Relaxed structures from a DFT study of interstitial H in Al7BN8 (Cm)

They can include metastable forms and reference structures, such as a clean host or a free molecule. Learned potentials proposed many of the starting structures, and made any amorphous part.

A periodic cell (Al42B6HN48, charge +1), relaxed in r2SCAN:
97
Lattice="9.7657 0 0.0055 4.8829 -9.1373 0.0027 -0.0177 0 -10.5579" pbc="T T T"
Al 5.01 -6.091 -10.541
N 12.899 -6.098 -10.527
N 8.016 -3.039 -10.53
Al 9.894 -3.045 -10.537
N 3.116 0 -10.528
Al 4.995 0.001 -10.537
Al 12.231 -7.582 -9.658
Al 7.348 -1.556 -9.661
N 5.487 -7.65 -9.603
Al 7.386 -7.637 -9.642
N 10.358 -7.587 -9.632
Al 2.487 -4.607 -9.647
N 10.37 -4.592 -9.628
N 5.488 -4.544 -9.631
Al 7.37 -4.532 -9.645
Al 2.503 -1.501 -9.645
N 5.475 -1.549 -9.635
N 10.37 -1.486 -9.6
H 5.829 -9.135 -8.118
Al 4.858 -7.466 -7.871
Al 4.949 -4.554 -7.854
Al 9.832 -4.581 -7.851
Al 9.741 -1.67 -7.868
Al 4.964 -1.514 -7.852
N 7.928 -7.749 -7.782
Al 9.846 -7.622 -7.849
N 12.765 -7.483 -7.798
N 3.031 -4.692 -7.798
N 7.914 -4.447 -7.796
N 7.882 -1.656 -7.802
N 3.047 -1.389 -7.785
N 5.732 -9.136 -7.085
N 10.418 -9.136 -6.987
N 5.539 -6.062 -6.977
Al 7.383 -6.09 -6.97
N 10.582 -6.091 -7
B 12.198 -6.074 -6.98
B 7.315 -3.064 -6.982
N 10.422 -3.073 -6.975
Al 2.501 -3.048 -6.973
N 5.7 -3.043 -7.002
B 2.583 0 -6.969
Al 7.364 -0.001 -6.983
N 12.741 -6.089 -5.394
N 7.858 -3.049 -5.397
N 2.986 0 -5.406
Al 4.873 -6.076 -5.262
Al 9.756 -3.059 -5.26
N 3.135 -3.046 -5.251
Al 4.893 0.001 -5.268
N 8.019 0.001 -5.269
Al 4.989 -9.136 -5.243
N 8.018 -6.09 -5.248
Al 9.893 -6.089 -5.241
Al 5.011 -3.046 -5.243
N 5.502 -7.596 -4.379
Al 7.386 -7.577 -4.359
Al 12.257 -7.643 -4.362
Al 7.376 -4.603 -4.354
Al 2.494 -4.534 -4.357
Al 2.503 -1.56 -4.362
N 5.497 -1.495 -4.352
Al 7.375 -1.494 -4.365
N 10.384 -1.539 -4.377
N 10.379 -7.64 -4.35
N 5.497 -4.592 -4.345
N 10.38 -4.543 -4.343
Al 4.958 -7.627 -2.584
Al 9.844 -7.601 -2.57
Al 4.959 -4.554 -2.569
Al 9.842 -4.581 -2.567
Al 4.96 -1.535 -2.572
Al 9.842 -1.508 -2.581
N 12.807 -7.741 -2.523
N 7.924 -7.492 -2.517
N 7.925 -4.699 -2.513
N 3.043 -4.44 -2.516
N 3.041 -1.647 -2.521
N 7.926 -1.398 -2.525
N 5.545 -9.136 -1.712
N 10.594 -9.136 -1.731
N 5.712 -6.097 -1.738
B 7.342 -6.092 -1.72
N 10.434 -6.091 -1.707
Al 12.275 -6.091 -1.698
B 2.459 -3.047 -1.723
N 5.55 -3.044 -1.708
Al 7.391 -3.048 -1.701
N 10.594 -3.037 -1.735
Al 2.503 -0.001 -1.7
B 7.339 -0.001 -1.725
N 7.867 -6.09 -0.114
N 2.983 -3.05 -0.117
N 7.864 -0.001 -0.118
Al 9.767 -6.087 0.003
Al 4.883 -3.05 0.001
Al 9.756 0.001 -0.003

A periodic cell (Al42B6HN48, charge -1), relaxed in r2SCAN:
97
Lattice="9.7657 0 0.0055 4.8829 -9.1373 0.0027 -0.0177 0 -10.5579" pbc="T T T"
N 8.028 -9.136 -10.536
Al 5.031 -6.094 -10.539
Al 9.734 -6.093 -10.471
N 12.92 -6.092 -10.525
N 8.029 -3.05 -10.536
Al 9.91 -3.041 -10.537
Al 5.026 -0.008 -10.539
N 10.426 -7.627 -9.651
N 10.425 -4.558 -9.652
N 5.51 -7.641 -9.638
Al 7.401 -7.639 -9.629
Al 12.283 -7.59 -9.638
Al 2.516 -4.595 -9.644
N 5.51 -4.544 -9.64
Al 7.401 -4.548 -9.629
N 5.499 -1.553 -9.634
Al 7.381 -1.558 -9.641
Al 2.499 -1.491 -9.644
N 10.382 -1.495 -9.632
H 8.889 -6.092 -8.642
Al 4.982 -7.613 -7.854
Al 9.783 -7.552 -7.894
Al 4.983 -4.572 -7.855
Al 9.786 -4.635 -7.894
Al 9.827 -1.559 -7.851
Al 4.945 -1.487 -7.853
N 7.861 -7.858 -7.752
N 12.832 -7.483 -7.791
N 3.068 -4.701 -7.801
N 7.865 -4.327 -7.752
N 7.912 -1.618 -7.8
N 3.03 -1.434 -7.802
N 10.411 -9.093 -7.007
Al 12.255 -9.114 -6.984
N 5.577 -6.093 -7.003
Al 7.435 -6.092 -7.039
N 10.653 -6.095 -6.983
B 12.247 -6.097 -6.987
Al 2.488 -3.075 -6.989
N 10.409 -3.09 -7.009
N 5.684 -3.015 -7.006
B 7.32 -3.026 -6.998
N 0.803 -0.031 -7.008
B 2.439 -0.027 -7.002
N 12.782 -6.095 -5.375
N 7.866 -3.03 -5.384
N 2.982 -0.018 -5.387
Al 9.765 -9.127 -5.284
Al 4.909 -6.093 -5.288
N 8.042 -6.094 -5.283
Al 9.922 -6.092 -5.255
N 3.132 -3.053 -5.255
Al 9.766 -3.059 -5.285
Al 5.009 -3.039 -5.257
Al 0.126 -0.008 -5.26
N 12.897 -9.132 -5.249
N 5.513 -7.594 -4.365
Al 7.397 -7.587 -4.383
Al 12.273 -7.643 -4.355
N 5.513 -4.591 -4.365
Al 7.397 -4.599 -4.385
Al 2.508 -4.544 -4.364
Al 2.5 -1.56 -4.368
N 10.384 -1.557 -4.358
N 5.502 -1.491 -4.359
Al 7.384 -1.488 -4.364
N 10.393 -7.637 -4.343
N 10.393 -4.548 -4.342
Al 4.97 -7.627 -2.586
Al 9.852 -7.596 -2.563
Al 4.97 -4.558 -2.586
Al 9.851 -4.59 -2.563
Al 4.97 -1.533 -2.582
Al 9.853 -1.515 -2.581
N 12.818 -7.739 -2.511
N 7.934 -7.497 -2.536
N 7.933 -4.691 -2.537
N 3.053 -4.449 -2.519
N 3.053 -1.655 -2.524
N 7.937 -1.396 -2.519
N 5.709 -6.092 -1.754
B 7.347 -6.094 -1.728
N 10.428 -6.093 -1.674
Al 12.27 -6.093 -1.679
Al 7.403 -3.051 -1.705
B 2.476 -3.048 -1.718
N 5.562 -3.047 -1.721
N 10.608 -3.042 -1.738
N 0.679 -0.001 -1.724
Al 2.521 0 -1.708
N 5.726 -0.005 -1.739
B 7.359 -0.002 -1.713
N 7.849 -6.094 -0.188
N 3.015 -3.039 -0.129
N 7.899 -0.01 -0.123
Al 4.91 -3.047 0.001
Al 0.028 0 -0.002

A periodic cell (Al42B6HN48, atomic moments summing to 0.7 μB), relaxed in r2SCAN:
97
Lattice="9.7657 0 0.0055 4.8829 -9.1373 0.0027 -0.0177 0 -10.5579" pbc="T T T"
Al 5.023 -6.093 -10.539
Al 9.761 -6.092 -10.533
N 12.912 -6.093 -10.532
N 8.022 -3.048 -10.534
Al 9.902 -3.042 -10.536
N 3.139 -0.001 -10.538
Al 5.018 -0.007 -10.539
N 5.502 -7.642 -9.638
Al 7.383 -7.648 -9.645
N 10.407 -7.607 -9.643
Al 12.282 -7.585 -9.64
Al 2.515 -4.601 -9.646
N 10.408 -4.579 -9.643
N 5.503 -4.544 -9.638
Al 7.384 -4.539 -9.645
N 5.5 -1.553 -9.635
Al 7.382 -1.557 -9.643
Al 2.498 -1.492 -9.645
N 10.383 -1.497 -9.633
H 8.801 -6.093 -8.676
Al 4.974 -7.608 -7.856
Al 9.837 -7.609 -7.867
Al 4.973 -4.578 -7.856
Al 9.838 -4.577 -7.866
Al 4.957 -1.504 -7.858
Al 9.841 -1.545 -7.855
N 7.902 -7.787 -7.781
N 12.824 -7.485 -7.793
N 3.058 -4.7 -7.798
N 7.906 -4.399 -7.781
N 7.922 -1.64 -7.794
N 3.039 -1.41 -7.797
N 10.427 -9.127 -6.996
Al 12.269 -9.125 -6.978
N 5.558 -6.092 -6.995
Al 7.399 -6.093 -6.993
N 10.62 -6.092 -6.998
B 12.243 -6.093 -6.992
Al 2.503 -3.06 -6.983
N 10.427 -3.059 -6.995
N 5.707 -3.033 -7.008
B 7.329 -3.014 -6.981
N 0.823 -0.015 -7.012
B 2.448 -0.033 -6.986
N 12.763 -6.093 -5.391
N 7.869 -3.036 -5.395
N 2.986 -0.012 -5.398
N 12.905 -9.136 -5.252
Al 4.896 -6.093 -5.279
N 8.031 -6.093 -5.265
Al 9.909 -6.093 -5.251
N 3.139 -3.05 -5.256
Al 5.015 -3.044 -5.253
Al 9.771 -3.05 -5.278
Al 0.133 -0.004 -5.257
Al 4.887 0.001 -5.281
N 5.508 -7.592 -4.361
Al 7.389 -7.586 -4.374
N 10.389 -7.642 -4.352
Al 12.271 -7.647 -4.36
N 5.508 -4.593 -4.36
Al 7.389 -4.6 -4.374
Al 2.504 -4.539 -4.365
N 10.389 -4.545 -4.351
Al 2.503 -1.562 -4.363
N 10.387 -1.552 -4.355
N 5.504 -1.496 -4.358
Al 7.385 -1.486 -4.36
Al 4.971 -7.63 -2.582
Al 9.855 -7.602 -2.572
Al 4.97 -4.557 -2.582
Al 9.855 -4.585 -2.571
Al 4.972 -1.536 -2.579
Al 9.854 -1.513 -2.576
N 12.819 -7.743 -2.516
N 7.936 -7.489 -2.531
N 7.935 -4.697 -2.53
N 3.053 -4.444 -2.521
N 3.054 -1.652 -2.521
N 7.937 -1.397 -2.518
N 5.72 -6.093 -1.746
B 7.346 -6.093 -1.745
N 10.44 -6.093 -1.7
Al 12.281 -6.093 -1.695
B 2.471 -3.046 -1.723
N 5.562 -3.048 -1.716
Al 7.402 -3.05 -1.704
N 10.606 -3.046 -1.735
N 0.679 -0.002 -1.719
Al 2.518 0.001 -1.707
N 5.723 -0.003 -1.738
B 7.354 -0.002 -1.72
N 7.869 -6.093 -0.15
N 3.003 -3.044 -0.125
N 7.886 -0.005 -0.122
Al 4.901 -3.047 0
Al 0.019 -0.002 -0.003

A periodic cell (Al42B6HN48, charge +1), relaxed in r2SCAN:
97
Lattice="9.7657 0 0.0055 4.8829 -9.1373 0.0027 -0.0177 0 -10.5579" pbc="T T T"
Al 9.827 -9.114 -10.503
Al 4.988 -6.074 -10.548
N 12.873 -6.058 -10.531
N 5.46 -7.631 -9.663
Al 7.341 -7.634 -9.661
N 10.359 -4.579 -9.657
N 5.481 -4.527 -9.658
Al 7.361 -4.531 -9.666
Al 2.462 -1.482 -9.664
N 5.473 -1.527 -9.66
Al 7.343 -1.541 -9.676
N 10.339 -1.478 -9.672
N 10.35 -7.567 -9.631
Al 12.225 -7.504 -9.585
Al 2.474 -4.569 -9.646
Al 4.945 -7.599 -7.873
Al 9.808 -7.617 -7.854
Al 4.94 -4.579 -7.877
Al 9.823 -4.554 -7.881
Al 4.944 -1.508 -7.874
Al 9.818 -1.525 -7.886
N 7.895 -7.742 -7.825
N 12.793 -7.473 -7.783
N 3.024 -4.693 -7.81
N 7.905 -4.45 -7.84
N 7.905 -1.629 -7.843
N 3.025 -1.391 -7.828
N 5.691 -9.131 -7.04
B 7.324 -9.134 -7.024
N 10.416 -9.131 -7.007
Al 12.256 -9.131 -6.995
N 5.527 -6.088 -7.01
Al 7.366 -6.094 -7.008
N 10.576 -6.083 -7.027
B 12.205 -6.081 -6.995
B 7.326 -3.081 -7.041
Al 2.49 -3.039 -7.009
N 5.696 -3.045 -7.042
N 10.418 -3.04 -7.037
N 7.865 -3.093 -5.494
N 7.863 -9.13 -5.428
N 12.728 -6.096 -5.389
Al 9.756 -9.129 -5.295
Al 4.862 -6.091 -5.296
N 8.008 -6.112 -5.286
Al 9.882 -6.09 -5.278
N 3.145 -3.051 -5.288
Al 5.009 -3.054 -5.282
Al 9.771 -3.053 -5.325
Al 0.127 -0.009 -5.284
N 8.008 -0.014 -5.253
Al 7.373 -1.576 -4.508
Al 12.233 -7.654 -4.372
N 5.458 -7.594 -4.365
Al 7.35 -7.59 -4.396
N 10.363 -7.636 -4.361
N 5.499 -4.595 -4.378
Al 7.375 -4.626 -4.407
Al 2.487 -4.526 -4.391
N 10.367 -4.54 -4.374
Al 2.528 -1.552 -4.417
N 10.433 -1.56 -4.43
N 5.503 -1.493 -4.371
N 8.095 -1.852 -2.795
Al 9.964 -1.605 -2.66
Al 4.946 -7.63 -2.584
Al 9.781 -7.558 -2.609
Al 4.957 -4.555 -2.606
Al 9.827 -4.587 -2.602
Al 4.973 -1.518 -2.59
N 12.753 -7.701 -2.459
N 7.885 -7.515 -2.543
N 7.91 -4.797 -2.548
N 3.051 -4.42 -2.545
N 3.051 -1.633 -2.545
H 7.77 -1.045 -2.266
N 5.685 -6.098 -1.752
B 7.327 -6.122 -1.751
N 0.612 -0.043 -1.766
N 10.6 -9.05 -1.705
N 10.415 -6.082 -1.723
Al 12.248 -5.994 -1.688
Al 7.381 -3.208 -1.732
B 2.474 -3.057 -1.727
N 10.635 -3.081 -1.747
N 5.554 -3.036 -1.734
Al 2.473 -0.011 -1.727
B 12.042 -8.641 -1.466
N 12.704 -9.041 -0.142
N 7.851 -6.091 -0.142
N 2.988 -3.031 -0.136
N 7.988 -9.126 0.003
Al 14.637 -9.119 -0.028
Al 9.746 -6.075 -0.006
Al 4.881 -3.032 -0.014
N 8.014 -3.029 -0.019
Al 9.897 -3.036 -0.005

A periodic cell (Al42B6HN48, charge -1), relaxed in r2SCAN:
97
Lattice="9.7657 0 0.0055 4.8829 -9.1373 0.0027 -0.0177 0 -10.5579" pbc="T T T"
Al 9.837 -9.122 -10.502
Al 4.928 -6.118 -10.476
Al 9.695 -6.079 -10.537
N 12.82 -6.082 -10.493
Al 4.872 -3.048 -10.529
Al 9.88 -3.044 -10.517
N 3.077 -0.02 -10.481
Al 9.713 -0.007 -10.516
Al 7.339 -4.557 -9.659
N 5.442 -7.656 -9.573
Al 7.323 -7.683 -9.559
N 10.325 -7.574 -9.601
Al 12.206 -7.572 -9.591
Al 2.459 -4.588 -9.605
N 5.459 -4.558 -9.618
N 10.344 -4.59 -9.608
Al 2.464 -1.51 -9.595
N 5.47 -1.537 -9.622
Al 7.352 -1.535 -9.649
N 10.351 -1.504 -9.596
Al 4.917 -7.606 -7.799
Al 9.807 -7.624 -7.817
N 3.01 -4.694 -7.763
Al 4.929 -4.577 -7.835
N 7.896 -4.459 -7.828
Al 9.809 -4.545 -7.828
N 7.893 -1.624 -7.834
Al 4.924 -1.506 -7.841
Al 9.81 -1.538 -7.82
N 3.011 -1.395 -7.756
N 7.891 -7.753 -7.726
N 12.768 -7.482 -7.75
N 5.529 -6.084 -6.959
N 10.564 -6.091 -6.99
B 12.206 -6.098 -6.958
N 5.664 -3.036 -7.026
B 7.317 -3.007 -7.042
N 0.796 -0.001 -6.972
N 5.518 -0.001 -6.964
Al 7.371 -6.076 -6.942
Al 2.475 -3.045 -6.933
N 10.4 -3.042 -6.947
B 2.434 -0.001 -6.939
Al 7.36 -0.013 -6.946
N 7.819 -2.993 -5.582
N 12.766 -6.111 -5.373
N 7.851 -9.135 -5.346
Al 4.892 -6.094 -5.234
N 8.009 -6.053 -5.186
Al 9.901 -6.085 -5.224
Al 9.703 -3.063 -5.204
N 3.156 -3.032 -5.223
Al 5.027 -3.035 -5.239
Al 0.108 0 -5.216
Al 4.875 -0.011 -5.235
N 7.999 -0.013 -5.218
N 10.485 -4.562 -4.399
Al 2.551 -4.547 -4.356
Al 7.406 -4.447 -4.44
Al 12.236 -7.652 -4.329
N 5.474 -7.591 -4.305
Al 7.355 -7.575 -4.305
N 10.349 -7.637 -4.32
N 5.526 -4.588 -4.312
Al 2.473 -1.56 -4.318
Al 7.42 -1.552 -4.296
N 5.516 -1.506 -4.319
N 10.359 -1.545 -4.322
N 8.314 -3.61 -3.091
Al 9.901 -4.411 -2.65
Al 9.737 -1.568 -2.559
Al 4.885 -7.668 -2.532
N 12.739 -7.655 -2.481
N 7.867 -7.6 -2.461
Al 9.776 -7.57 -2.542
Al 4.977 -4.586 -2.526
N 3.058 -4.434 -2.488
N 3.062 -1.667 -2.48
Al 4.969 -1.515 -2.545
N 7.845 -1.15 -2.427
H 7.643 -5.366 -2.144
N 10.533 -9.078 -1.689
B 12.181 -9.038 -1.694
N 5.608 -6.177 -1.655
N 10.323 -5.994 -1.727
Al 12.202 -6.034 -1.672
N 5.571 -3.05 -1.69
B 2.479 -3.015 -1.68
N 10.67 -3.002 -1.675
Al 7.402 -2.843 -1.734
Al 2.455 -0.071 -1.659
N 0.613 -0.043 -1.684
B 7.223 -6.315 -1.58
N 12.718 -9.091 -0.06
N 3.003 -3.045 -0.066
N 7.816 -6.172 -0.02
N 8.011 -3.049 0.002

A periodic cell (Al42B6HN48, charge -1), relaxed in r2SCAN:
97
Lattice="9.7657 0 0.0055 4.8829 -9.1373 0.0027 -0.0177 0 -10.5579" pbc="T T T"
Al 4.962 -6.091 -10.551
N 7.948 -9.132 -10.542
Al 9.822 -9.094 -10.526
N 12.852 -6.057 -10.522
N 5.453 -7.637 -9.65
N 5.477 -4.536 -9.67
Al 7.359 -4.54 -9.698
Al 2.465 -1.487 -9.652
N 5.466 -1.516 -9.665
Al 7.347 -1.517 -9.706
N 10.351 -1.486 -9.654
Al 7.333 -7.643 -9.643
N 10.333 -7.556 -9.62
Al 12.215 -7.529 -9.601
Al 2.469 -4.568 -9.645
N 10.356 -4.571 -9.643
Al 4.933 -7.588 -7.866
Al 4.931 -4.568 -7.889
N 7.902 -4.457 -7.883
Al 9.818 -4.536 -7.866
N 7.901 -1.624 -7.874
Al 4.94 -1.495 -7.881
Al 9.817 -1.527 -7.873
N 7.893 -7.733 -7.802
Al 9.81 -7.607 -7.847
N 12.782 -7.46 -7.769
N 3.018 -4.678 -7.808
N 3.023 -1.382 -7.812
B 7.326 -3.07 -7.09
N 5.673 -3.036 -7.073
N 5.69 -9.118 -7.037
B 7.334 -9.117 -7.008
N 10.421 -9.125 -7.001
N 5.525 -6.072 -7.011
Al 7.368 -6.065 -6.992
N 10.57 -6.074 -7.014
B 12.206 -6.078 -6.984
Al 2.481 -3.031 -6.981
N 10.407 -3.031 -6.995
Al 7.381 -0.002 -6.989
N 7.829 -3.084 -5.629
N 7.891 -9.104 -5.422
N 12.739 -6.077 -5.391
Al 5.025 -9.128 -5.272
Al 9.783 -9.118 -5.276
Al 4.881 -6.065 -5.282
N 8.007 -6.062 -5.264
Al 9.881 -6.068 -5.258
N 3.166 -3.042 -5.275
Al 5.038 -3.041 -5.283
Al 9.712 -3.012 -5.252
N 8.016 -0.023 -5.234
Al 7.416 -1.629 -4.487
N 5.475 -7.575 -4.371
Al 7.362 -7.562 -4.379
N 10.365 -7.616 -4.353
Al 12.246 -7.639 -4.352
N 5.525 -4.571 -4.368
Al 2.485 -4.512 -4.369
N 10.37 -4.527 -4.366
Al 2.56 -1.532 -4.403
N 5.535 -1.487 -4.359
N 10.495 -1.513 -4.445
Al 7.428 -4.523 -4.343
N 8.325 -2.464 -3.137
Al 9.912 -1.661 -2.695
Al 4.902 -7.644 -2.593
Al 9.775 -7.548 -2.58
Al 4.977 -4.559 -2.594
Al 9.744 -4.506 -2.604
Al 4.985 -1.491 -2.573
N 7.866 -7.556 -2.531
N 12.756 -7.612 -2.507
N 7.853 -4.928 -2.476
N 3.068 -4.412 -2.529
N 3.066 -1.643 -2.535
H 7.656 -0.704 -2.194
Al 7.411 -3.234 -1.783
N 0.568 -0.079 -1.777
N 10.504 -9.033 -1.704
B 7.305 -6.177 -1.744
N 5.657 -6.134 -1.738
N 10.386 -6.034 -1.73
Al 12.226 -6.004 -1.696
B 2.489 -3.061 -1.724
N 10.68 -3.074 -1.722
N 5.58 -3.025 -1.737
Al 2.447 -0.042 -1.724
B 12.113 -8.893 -1.633
N 12.709 -9.039 -0.058
N 7.843 -6.122 -0.11
N 3.011 -3.03 -0.113
Al 14.604 -9.133 -0.021
Al 9.74 -6.068 -0.009
Al 4.897 -3.025 -0.02
N 8.019 -3.026 -0.046
Al 9.905 -3.03 -0.008

A periodic cell (Al42B6HN48, atomic moments summing to 0.6 μB), relaxed in r2SCAN:
97
Lattice="9.7657 0 0.0055 4.8829 -9.1373 0.0027 -0.0177 0 -10.5579" pbc="T T T"
N 7.963 -9.126 -10.548
Al 9.83 -9.108 -10.521
N 12.871 -6.061 -10.529
N 5.463 -7.629 -9.658
Al 7.34 -7.634 -9.66
Al 2.475 -4.573 -9.651
N 10.36 -4.579 -9.654
N 5.48 -4.532 -9.659
Al 7.36 -4.533 -9.674
Al 2.463 -1.482 -9.665
N 5.47 -1.526 -9.659
Al 7.349 -1.53 -9.686
N 10.346 -1.483 -9.665
N 10.344 -7.566 -9.628
Al 12.224 -7.524 -9.603
Al 4.939 -7.594 -7.873
Al 9.809 -7.617 -7.856
Al 4.937 -4.573 -7.88
Al 9.822 -4.555 -7.88
Al 4.943 -1.505 -7.877
Al 9.818 -1.528 -7.885
N 7.895 -7.74 -7.819
N 12.787 -7.464 -7.779
N 3.023 -4.69 -7.811
N 7.905 -4.453 -7.845
N 7.903 -1.637 -7.841
N 3.023 -1.39 -7.824
N 5.69 -9.13 -7.041
B 7.326 -9.132 -7.022
N 10.417 -9.13 -7.007
Al 12.258 -9.131 -6.992
N 5.525 -6.082 -7.01
Al 7.365 -6.09 -7.007
N 10.571 -6.083 -7.022
B 12.207 -6.09 -6.995
B 7.333 -3.072 -7.045
Al 2.491 -3.04 -7.005
N 5.693 -3.043 -7.045
N 10.418 -3.041 -7.033
N 7.861 -3.093 -5.508
N 7.869 -9.127 -5.428
N 12.727 -6.09 -5.393
Al 9.764 -9.129 -5.289
Al 4.862 -6.091 -5.293
N 8.008 -6.106 -5.284
Al 9.884 -6.091 -5.269
N 3.143 -3.052 -5.284
Al 5.01 -3.05 -5.281
Al 9.766 -3.046 -5.317
Al 0.129 -0.006 -5.282
N 8.01 -0.014 -5.254
Al 7.382 -1.58 -4.493
Al 12.244 -7.651 -4.355
N 5.47 -7.592 -4.371
Al 7.355 -7.59 -4.39
N 10.364 -7.634 -4.357
N 5.495 -4.593 -4.378
Al 7.375 -4.618 -4.4
Al 2.484 -4.526 -4.381
N 10.363 -4.536 -4.371
N 10.444 -1.553 -4.432
Al 2.535 -1.547 -4.409
N 5.507 -1.496 -4.373
N 8.112 -1.89 -2.82
Al 9.942 -1.605 -2.66
Al 4.927 -7.63 -2.59
Al 9.785 -7.57 -2.589
Al 4.955 -4.552 -2.6
Al 9.822 -4.583 -2.595
Al 4.979 -1.505 -2.583
N 12.77 -7.654 -2.494
N 7.88 -7.508 -2.541
N 7.904 -4.801 -2.543
N 3.047 -4.412 -2.536
N 3.051 -1.633 -2.545
H 7.747 -0.935 -2.268
N 5.685 -6.1 -1.754
B 7.324 -6.121 -1.758
N 0.61 -0.041 -1.764
N 10.539 -9.055 -1.706
N 10.411 -6.078 -1.721
Al 12.249 -6.02 -1.695
Al 7.387 -3.188 -1.743
B 2.476 -3.065 -1.731
N 10.637 -3.078 -1.744
N 5.555 -3.036 -1.734
Al 2.472 -0.01 -1.726
B 12.104 -8.807 -1.556
N 12.715 -9.048 -0.076
N 7.852 -6.095 -0.139
N 2.993 -3.032 -0.131
Al 14.62 -9.123 -0.023
Al 5 -6.079 0.003
Al 9.749 -6.078 -0.006
Al 4.886 -3.031 -0.016
N 8.015 -3.034 -0.019
Al 9.897 -3.036 -0.006
